Relaxed crystal structures

Na2FeRhO6 (R3), relaxed in PBEsol:
{"group": "R3", "cell": {"a": 5.092, "c": 15.466}, "sites": [["Na", "3a", 0, 0, 0], ["Na", "3a", 0, 0, 0.2778], ["Fe", "3a", 0, 0, 0.4747], ["Rh", "3a", 0, 0, 0.8031], ["O", "9b", 0.0197, 0.6175, 0.0712], ["O", "9b", 0.0552, 0.3245, 0.5396]]}

BaCaFeRuO6 (R3), relaxed in r2SCAN:
{"group": "R3", "cell": {"a": 5.561, "c": 13.677}, "sites": [["Ca", "3a", 0, 0, 0.262], ["Ba", "3a", 0, 0, 0.7742], ["Fe", "3a", 0, 0, 0.0205], ["Ru", "3a", 0, 0, 0.5264], ["O", "9b", 0.5618, -0.004, 0.2762], ["O", "9b", 0.4752, 0.001, 0.7799]]}
